Relaxed structures: I4/mcm Zr2Si(001) on Fm-3m GeTe(100)

2 cells of Zr2Si(001) on 5 of GeTe(100), with [1-10] along [01-3]; the film is strained by +0.4% and +0.4% in the plane and −0.1% along its normal. The learned potential PET-MAD placed the film on the substrate, for up to three pairs of terminations. DFT then relaxed up to 6 Å on each side of the interface, with the rest of the substrate held and the rest of the film rigid, and the same atoms of each slab alone.

The interface (40 Ge, 20 Si, 40 Te and 40 Zr atoms), relaxed in r2SCAN+rVV10:
140
Lattice="4.2036 8.4071 0 -8.4071 4.2036 0 0 0 48" pbc="T T F"
Te -4.203 4.084 6.55
Te 0.001 4.084 6.55
Te -4.203 8.287 6.55
Te 0.001 8.288 6.55
Te -4.203 12.491 6.55
Ge -2.101 2.268 6.722
Ge -6.304 6.472 6.722
Ge -2.101 6.472 6.722
Ge 2.103 6.472 6.722
Ge -2.101 10.676 6.722
Ge -0.004 0.092 9.384
Ge -4.208 4.295 9.384
Ge -0.004 4.295 9.384
Ge -4.208 8.499 9.384
Ge -0.004 8.499 9.384
Te -2.101 2.001 9.503
Te -6.305 6.205 9.503
Te -2.101 6.205 9.503
Te 2.102 6.205 9.503
Te -2.101 10.408 9.503
Te 0 0 12.526
Ge -2.102 2.102 12.526
Te -4.204 4.204 12.526
Te 0 4.204 12.526
Ge -6.305 6.305 12.526
Ge -2.102 6.305 12.526
Ge 2.102 6.305 12.526
Te -4.204 8.407 12.526
Te 0 8.407 12.526
Ge -2.102 10.509 12.526
Ge 0 0 15.499
Te -2.102 2.102 15.499
Ge -4.204 4.204 15.499
Ge 0 4.204 15.499
Te -6.305 6.305 15.499
Te -2.102 6.305 15.499
Te 2.102 6.305 15.499
Ge -4.204 8.407 15.499
Ge 0 8.407 15.499
Te -2.102 10.509 15.499
Te 0 0 18.471
Ge -2.102 2.102 18.471
Te -4.204 4.204 18.471
Te 0 4.204 18.471
Ge -6.305 6.305 18.471
Ge -2.102 6.305 18.471
Ge 2.102 6.305 18.471
Te -4.204 8.407 18.471
Te 0 8.407 18.471
Ge -2.102 10.509 18.471
Ge 0 0 21.443
Te -2.102 2.102 21.443
Ge -4.204 4.204 21.443
Ge 0 4.204 21.443
Te -6.305 6.305 21.443
Te -2.102 6.305 21.443
Te 2.102 6.305 21.443
Ge -4.204 8.407 21.443
Ge 0 8.407 21.443
Te -2.102 10.509 21.443
Ge -2.088 2.314 24.281
Te -4.21 4.212 24.327
Ge -6.319 6.499 24.276
Ge -2.072 6.489 24.27
Ge 2.109 6.477 24.265
Te -4.216 8.398 24.335
Te 0.003 8.403 24.329
Te 4.189 8.407 24.331
Ge -2.095 10.703 24.262
Te -0.008 4.209 24.435
Te -2.189 2.297 27.577
Ge -8.366 4.237 27.635
Ge -4.246 4.244 27.643
Te 2.187 6.235 27.578
Te -6.432 6.279 27.573
Te -1.964 6.454 27.583
Ge -4.157 8.522 27.634
Ge -0.033 8.529 27.638
Te -2.096 10.578 27.744
Ge -0.002 4.273 28.839
Zr -0.308 1.78 29.896
Zr -5.934 4.579 29.947
Zr -2.499 4.578 29.899
Zr 0.304 6.773 29.893
Zr -5.912 8.168 29.889
Zr -2.479 8.171 29.937
Zr 0.304 10.209 29.946
Zr -4.51 10.957 29.937
Si -4.205 6.377 31.183
Si 2.101 8.477 31.183
Si -0.001 4.276 31.291
Si -2.105 10.578 31.325
Zr -1.838 2.55 32.51
Zr -4.468 3.886 32.54
Zr -8.021 4.011 32.539
Zr 1.836 5.999 32.507
Zr -1.725 6.112 32.508
Zr -6.684 6.642 32.508
Zr -0.389 8.741 32.539
Zr -3.942 8.865 32.54
Si 0 4.275 33.871
Si -4.205 6.376 33.858
Si 2.101 8.478 33.858
Si -2.103 10.579 33.859
Zr -0.275 1.792 35.168
Zr -2.483 4.548 35.169
Zr -6.036 4.656 35.166
Zr 0.269 6.758 35.166
Zr -2.376 8.098 35.168
Zr -5.924 8.204 35.168
Zr 0.381 10.306 35.168
Zr -4.585 10.853 35.169
Si -0.001 4.275 36.493
Si -4.204 6.376 36.482
Si 2.101 8.478 36.482
Si -2.103 10.58 36.493
Zr -1.836 2.564 37.822
Zr -4.473 3.885 37.82
Zr 1.832 5.987 37.82
Zr -1.712 6.108 37.821
Zr -6.694 6.644 37.824
Zr -0.389 8.746 37.824
Zr -3.938 8.87 37.822
Zr -3.814 12.413 37.821
Si -0.001 4.276 39.097
Si -4.204 6.377 39.098
Si 2.101 8.478 39.098
Si -2.103 10.582 39.097
Zr -0.344 1.819 40.443
Zr -5.966 4.629 40.445
Zr -2.455 4.62 40.446
Zr 0.339 6.731 40.445
Zr -5.952 8.134 40.443
Zr -2.446 8.124 40.443
Zr 0.353 10.236 40.443
Zr -4.557 10.926 40.446
Si -0.002 4.277 41.538
Si -4.204 6.377 41.539
Si 2.101 8.479 41.539
Si -2.104 10.583 41.538

The strained slab of I4/mcm Zr2Si(001) alone (20 Si and 40 Zr atoms), relaxed in r2SCAN+rVV10:
60
Lattice="4.2036 8.4071 0 -8.4071 4.2036 0 0 0 25.6" pbc="T T F"
Zr -0.285 1.788 7.004
Zr -2.487 4.557 7.003
Zr -6.025 4.657 7.004
Zr 0.28 6.759 7.005
Zr -2.387 8.093 7.004
Zr -5.922 8.195 7.005
Zr 0.383 10.297 7.005
Zr -4.589 10.862 7.003
Si -0.002 4.273 8.2
Si -4.205 6.375 8.198
Si 2.1 8.477 8.198
Si -2.104 10.579 8.2
Zr -1.819 2.554 9.532
Zr -4.49 3.891 9.531
Zr 1.815 5.992 9.531
Zr -1.721 6.091 9.531
Zr -6.69 6.66 9.531
Zr -0.385 8.761 9.531
Zr -3.921 8.86 9.532
Zr -3.823 12.396 9.531
Si -0.002 4.274 10.875
Si -4.205 6.375 10.882
Si 2.1 8.477 10.882
Si -2.104 10.579 10.875
Zr -0.275 1.791 12.2
Zr -2.484 4.547 12.201
Zr -6.037 4.655 12.198
Zr 0.268 6.757 12.198
Zr -2.377 8.097 12.2
Zr -5.925 8.203 12.2
Zr 0.38 10.304 12.2
Zr -4.586 10.852 12.201
Si -0.002 4.273 13.525
Si -4.205 6.375 13.514
Si 2.1 8.476 13.514
Si -2.104 10.579 13.525
Zr -1.837 2.563 14.854
Zr -4.474 3.884 14.852
Zr 1.831 5.986 14.852
Zr -1.713 6.106 14.852
Zr -6.695 6.643 14.856
Zr -0.39 8.745 14.856
Zr -3.939 8.868 14.854
Zr -3.815 12.412 14.852
Si -0.002 4.275 16.129
Si -4.205 6.375 16.13
Si 2.1 8.477 16.13
Si -2.104 10.58 16.129
Zr -0.345 1.818 17.475
Zr -5.967 4.628 17.477
Zr -2.456 4.619 17.478
Zr 0.338 6.73 17.477
Zr -5.953 8.132 17.474
Zr -2.447 8.123 17.475
Zr 0.352 10.234 17.474
Zr -4.558 10.924 17.478
Si -0.003 4.276 18.57
Si -4.205 6.375 18.571
Si 2.1 8.477 18.571
Si -2.104 10.581 18.57

The interface (40 Ge, 20 Si, 40 Te and 40 Zr atoms), relaxed in r2SCAN+rVV10:
140
Lattice="4.2036 8.4071 0 -8.4071 4.2036 0 0 0 50.4" pbc="T T F"
Te -4.203 4.084 7.576
Te 0.001 4.084 7.576
Te -4.203 8.287 7.576
Te 0.001 8.288 7.576
Te -4.203 12.491 7.576
Ge -2.101 2.268 7.748
Ge -6.304 6.472 7.748
Ge -2.101 6.472 7.748
Ge 2.103 6.472 7.748
Ge -2.101 10.676 7.748
Ge -0.004 0.092 10.41
Ge -4.208 4.295 10.41
Ge -0.004 4.295 10.41
Ge -4.208 8.499 10.41
Ge -0.004 8.499 10.41
Te -2.101 2.001 10.529
Te -6.305 6.205 10.529
Te -2.101 6.205 10.529
Te 2.102 6.205 10.529
Te -2.101 10.408 10.529
Te 0 0 13.552
Ge -2.102 2.102 13.552
Te -4.204 4.204 13.552
Te 0 4.204 13.552
Ge -6.305 6.305 13.552
Ge -2.102 6.305 13.552
Ge 2.102 6.305 13.552
Te -4.204 8.407 13.552
Te 0 8.407 13.552
Ge -2.102 10.509 13.552
Ge 0 0 16.525
Te -2.102 2.102 16.525
Ge -4.204 4.204 16.525
Ge 0 4.204 16.525
Te -6.305 6.305 16.525
Te -2.102 6.305 16.525
Te 2.102 6.305 16.525
Ge -4.204 8.407 16.525
Ge 0 8.407 16.525
Te -2.102 10.509 16.525
Te 0 0 19.497
Ge -2.102 2.102 19.497
Te -4.204 4.204 19.497
Te 0 4.204 19.497
Ge -6.305 6.305 19.497
Ge -2.102 6.305 19.497
Ge 2.102 6.305 19.497
Te -4.204 8.407 19.497
Te 0 8.407 19.497
Ge -2.102 10.509 19.497
Ge 0 0 22.469
Te -2.102 2.102 22.469
Ge -4.204 4.204 22.469
Ge 0 4.204 22.469
Te -6.305 6.305 22.469
Te -2.102 6.305 22.469
Te 2.102 6.305 22.469
Ge -4.204 8.407 22.469
Ge 0 8.407 22.469
Te -2.102 10.509 22.469
Ge -2.087 1.865 25.345
Te -4.218 4.191 25.338
Te -4.206 8.387 25.329
Te -4.2 12.604 25.328
Ge -6.308 6.111 25.359
Ge -2.15 6.053 25.38
Ge 2.051 6.098 25.387
Te 0.02 8.4 25.354
Ge -2.122 10.257 25.407
Te -0.003 4.198 25.451
Ge -2.706 5.518 28.343
Ge -5.601 6.09 28.299
Ge 1.824 6.401 28.295
Ge 2.4 9.308 28.369
Ge -2.119 9.996 28.535
Te -3.838 2.795 28.888
Te -7.501 4.061 28.883
Te -0.824 7.527 28.909
Te -4.574 8.723 28.909
Te 0.037 3.619 29.565
Si -4.198 5.736 30.244
Si 2.148 7.802 30.247
Zr -2.426 3.943 31.24
Zr 0.343 6.069 31.243
Zr 0.339 9.543 31.24
Zr -0.288 1.166 31.266
Zr -5.904 3.908 31.267
Zr -5.929 7.517 31.27
Zr -2.447 7.507 31.271
Zr -4.47 10.291 31.298
Si -4.179 5.719 32.641
Si 2.123 7.821 32.642
Si -2.062 9.916 32.623
Si 0.023 3.622 32.673
Zr -1.81 1.903 33.858
Zr -4.441 3.219 33.891
Zr 1.861 5.337 33.861
Zr -1.691 5.454 33.858
Zr -6.664 5.988 33.86
Zr -0.37 8.088 33.893
Zr -3.907 8.223 33.897
Zr -3.773 11.758 33.893
Si 0.025 3.62 35.189
Si -4.176 5.72 35.217
Si 2.129 7.824 35.217
Si -2.071 9.924 35.221
Zr -0.249 1.123 36.519
Zr -2.467 3.9 36.521
Zr -5.997 4.013 36.52
Zr 0.308 6.115 36.52
Zr -2.351 7.428 36.519
Zr -5.885 7.544 36.52
Zr 0.42 9.646 36.52
Zr -4.569 10.205 36.521
Si -4.176 5.722 37.815
Si 2.13 7.824 37.815
Si 0.027 3.62 37.854
Si -2.075 9.926 37.854
Zr -1.795 1.908 39.174
Zr -4.454 3.231 39.176
Zr 1.852 5.333 39.176
Zr -1.686 5.444 39.174
Zr -6.667 6.003 39.179
Zr -0.362 8.105 39.179
Zr -3.896 8.213 39.174
Zr -3.787 11.749 39.174
Si -4.174 5.722 40.437
Si 2.131 7.824 40.437
Si 0.029 3.622 40.494
Si -2.073 9.927 40.494
Zr -0.29 1.131 41.717
Zr -2.458 3.939 41.715
Zr -5.96 4.008 41.718
Zr 0.346 6.11 41.718
Zr -2.392 7.437 41.717
Zr -5.889 7.504 41.719
Zr 0.416 9.606 41.719
Zr -4.56 10.244 41.715
Si -4.172 5.723 42.883
Si 2.133 7.824 42.883

The strained slab of I4/mcm Zr2Si(001) alone (20 Si and 40 Zr atoms), relaxed in r2SCAN+rVV10:
60
Lattice="4.2036 8.4071 0 -8.4071 4.2036 0 0 0 25.92" pbc="T T F"
Si -4.178 5.729 6.571
Si 2.126 7.831 6.571
Zr -0.284 1.145 7.752
Zr -2.456 3.938 7.751
Zr -5.97 4.007 7.752
Zr 0.335 6.109 7.752
Zr -5.899 7.522 7.752
Zr -2.386 7.451 7.752
Zr 0.406 9.624 7.752
Zr -4.557 10.244 7.751
Si 0.026 3.627 8.955
Si -4.178 5.729 9.012
Si 2.127 7.831 9.012
Si -2.076 9.933 8.956
Zr -1.792 1.91 10.292
Zr -4.461 3.243 10.292
Zr 1.844 5.345 10.291
Zr -1.692 5.445 10.292
Zr -6.664 6.014 10.292
Zr -0.358 8.115 10.292
Zr -3.893 8.215 10.292
Zr -3.793 11.751 10.292
Si 0.025 3.627 11.646
Si -4.178 5.729 11.65
Si 2.127 7.831 11.65
Si -2.076 9.933 11.646
Zr -0.251 1.13 12.961
Zr -2.47 3.908 12.964
Zr -5.999 4.021 12.963
Zr 0.306 6.123 12.963
Zr -2.353 7.436 12.961
Zr -5.887 7.552 12.963
Zr 0.418 9.653 12.963
Zr -4.571 10.213 12.964
Si 0.025 3.628 14.296
Si -4.178 5.73 14.258
Si 2.127 7.832 14.258
Si -2.077 9.933 14.296
Zr -1.797 1.916 15.617
Zr -4.456 3.239 15.619
Zr 1.849 5.341 15.619
Zr -1.688 5.452 15.616
Zr -6.669 6.011 15.621
Zr -0.364 8.113 15.621
Zr -3.898 8.221 15.617
Zr -3.79 11.757 15.616
Si 0.027 3.63 16.936
Si -4.176 5.73 16.88
Si 2.129 7.832 16.88
Si -2.075 9.935 16.936
Zr -0.292 1.139 18.159
Zr -2.46 3.947 18.158
Zr -5.962 4.016 18.16
Zr 0.344 6.117 18.16
Zr -2.394 7.444 18.159
Zr -5.891 7.512 18.161
Zr 0.414 9.613 18.161
Zr -4.562 10.252 18.158
Si -4.174 5.73 19.325
Si 2.131 7.832 19.325

The interface (40 Ge, 20 Si, 40 Te and 40 Zr atoms), relaxed in r2SCAN+rVV10:
140
Lattice="4.2036 8.4071 0 -8.4071 4.2036 0 0 0 48" pbc="T T F"
Te -4.203 4.084 6.671
Te 0.001 4.084 6.671
Te -4.203 8.287 6.671
Te 0.001 8.288 6.671
Te -4.203 12.491 6.671
Ge -2.101 2.268 6.843
Ge -6.304 6.472 6.843
Ge -2.101 6.472 6.843
Ge 2.103 6.472 6.843
Ge -2.101 10.676 6.843
Ge -0.004 0.092 9.505
Ge -4.208 4.295 9.505
Ge -0.004 4.295 9.505
Ge -4.208 8.499 9.505
Ge -0.004 8.499 9.505
Te -2.101 2.001 9.625
Te -6.305 6.205 9.625
Te -2.101 6.205 9.625
Te 2.102 6.205 9.625
Te -2.101 10.408 9.625
Te 0 0 12.647
Ge -2.102 2.102 12.647
Te -4.204 4.204 12.647
Te 0 4.204 12.647
Ge -6.305 6.305 12.647
Ge -2.102 6.305 12.647
Ge 2.102 6.305 12.647
Te -4.204 8.407 12.647
Te 0 8.407 12.647
Ge -2.102 10.509 12.647
Ge 0 0 15.62
Te -2.102 2.102 15.62
Ge -4.204 4.204 15.62
Ge 0 4.204 15.62
Te -6.305 6.305 15.62
Te -2.102 6.305 15.62
Te 2.102 6.305 15.62
Ge -4.204 8.407 15.62
Ge 0 8.407 15.62
Te -2.102 10.509 15.62
Te 0 0 18.592
Ge -2.102 2.102 18.592
Te -4.204 4.204 18.592
Te 0 4.204 18.592
Ge -6.305 6.305 18.592
Ge -2.102 6.305 18.592
Ge 2.102 6.305 18.592
Te -4.204 8.407 18.592
Te 0 8.407 18.592
Ge -2.102 10.509 18.592
Ge 0 0 21.564
Te -2.102 2.102 21.564
Ge -4.204 4.204 21.564
Ge 0 4.204 21.564
Te -6.305 6.305 21.564
Te -2.102 6.305 21.564
Te 2.102 6.305 21.564
Ge -4.204 8.407 21.564
Ge 0 8.407 21.564
Te -2.102 10.509 21.564
Ge -2.063 6.494 24.383
Ge 2.16 6.49 24.394
Ge -6.265 6.556 24.4
Ge -2.061 10.712 24.435
Ge -2.043 2.326 24.493
Te -4.189 4.195 24.481
Te 0.021 4.209 24.538
Te -4.182 8.391 24.547
Te 0.021 8.396 24.513
Te -4.212 12.587 24.478
Te -6.316 5.546 27.173
Te -2.384 2.676 27.486
Te -2.394 10.208 27.451
Ge -0.858 7.998 27.632
Ge -4.832 3.522 28.487
Ge -5.453 8.423 28.542
Te 0.489 5.285 28.584
Te -3.035 6.498 28.58
Ge 2.922 7.921 28.648
Ge -0.072 1.843 28.764
Si 0.367 8.353 29.742
Si -1.886 3.994 29.826
Si -5.986 6.093 29.804
Si -3.946 10.356 29.793
Zr -1.465 10.085 30.804
Zr -2.11 1.593 30.91
Zr 0.621 3.656 30.936
Zr -1.369 6.499 30.901
Zr 1.989 6.458 30.949
Zr -7.787 4.396 30.999
Zr -4.283 4.405 31.034
Zr -4.218 7.867 30.969
Si -1.789 4.069 32.316
Si -6.018 6.174 32.334
Si 0.294 8.283 32.265
Si -3.923 10.347 32.292
Zr -2.183 8.541 33.549
Zr -0.096 2.217 33.595
Zr -3.638 2.354 33.573
Zr -6.279 3.662 33.577
Zr 0.041 5.78 33.579
Zr -3.502 5.904 33.59
Zr 2.785 7.993 33.581
Zr -5.737 8.653 33.606
Si -1.799 4.059 34.885
Si -6.003 6.161 34.896
Si 0.303 8.263 34.896
Si -3.901 10.364 34.885
Zr -2.073 1.577 36.211
Zr 0.685 3.785 36.211
Zr -4.281 4.333 36.212
Zr -7.834 4.441 36.209
Zr 2.024 6.435 36.212
Zr -1.529 6.543 36.209
Zr -4.175 7.883 36.211
Zr -1.417 10.091 36.211
Si -1.798 4.059 37.547
Si -6.002 6.161 37.539
Si 0.304 8.263 37.539
Si -3.9 10.365 37.547
Zr -3.609 2.337 38.888
Zr -0.074 2.251 38.889
Zr -6.294 3.683 38.885
Zr 0.011 5.785 38.885
Zr -3.522 5.868 38.886
Zr 2.784 7.97 38.886
Zr -5.711 8.643 38.888
Zr -2.175 8.556 38.889
Si -1.798 4.061 40.166
Si -6.002 6.162 40.167
Si 0.303 8.264 40.167
Si -3.9 10.366 40.166
Zr -2.073 1.566 41.38
Zr 0.695 3.794 41.379
Zr -4.287 4.332 41.382
Zr -7.841 4.451 41.378
Zr 2.018 6.434 41.382
Zr -1.535 6.553 41.378
Zr -4.175 7.872 41.38
Zr -1.406 10.1 41.379

The strained slab of I4/mcm Zr2Si(001) alone (20 Si and 40 Zr atoms), relaxed in r2SCAN+rVV10:
60
Lattice="4.2036 8.4071 0 -8.4071 4.2036 0 0 0 25.6" pbc="T T F"
Si -1.78 4.013 7.034
Si -5.983 6.114 7.034
Si 0.323 8.216 7.034
Si -3.881 10.318 7.034
Zr -2.103 1.547 8.136
Zr 0.686 3.689 8.136
Zr -4.245 4.335 8.137
Zr -7.761 4.376 8.137
Zr 2.06 6.437 8.137
Zr -1.455 6.478 8.137
Zr -4.205 7.852 8.136
Zr -1.416 9.994 8.136
Si -1.779 4.012 9.457
Si -5.983 6.114 9.457
Si 0.323 8.216 9.457
Si -3.881 10.318 9.457
Zr -0.068 2.179 10.746
Zr -3.613 2.301 10.746
Zr -6.251 3.622 10.746
Zr 0.054 5.724 10.746
Zr -3.491 5.845 10.746
Zr 2.814 7.947 10.746
Zr -2.17 8.485 10.746
Zr -5.714 8.606 10.746
Si -1.779 4.012 12.072
Si -5.983 6.114 12.082
Si 0.323 8.216 12.082
Si -3.881 10.317 12.072
Zr -2.053 1.53 13.397
Zr 0.705 3.738 13.397
Zr -4.261 4.286 13.398
Zr -7.814 4.394 13.395
Zr 2.044 6.388 13.398
Zr -1.509 6.496 13.395
Zr -4.154 7.835 13.397
Zr -1.397 10.043 13.397
Si -1.778 4.012 14.733
Si -5.981 6.114 14.725
Si 0.324 8.216 14.725
Si -3.88 10.318 14.733
Zr -0.054 2.204 16.075
Zr -3.589 2.29 16.074
Zr -6.274 3.636 16.072
Zr 0.031 5.738 16.072
Zr -3.502 5.821 16.072
Zr 2.804 7.923 16.072
Zr -2.155 8.509 16.075
Zr -5.691 8.595 16.074
Si -1.778 4.013 17.352
Si -5.982 6.115 17.354
Si 0.323 8.216 17.354
Si -3.88 10.319 17.352
Zr -2.054 1.519 18.566
Zr 0.715 3.747 18.565
Zr -4.268 4.285 18.568
Zr -7.821 4.404 18.564
Zr 2.038 6.387 18.568
Zr -1.515 6.506 18.564
Zr -4.155 7.825 18.566
Zr -1.386 10.052 18.565
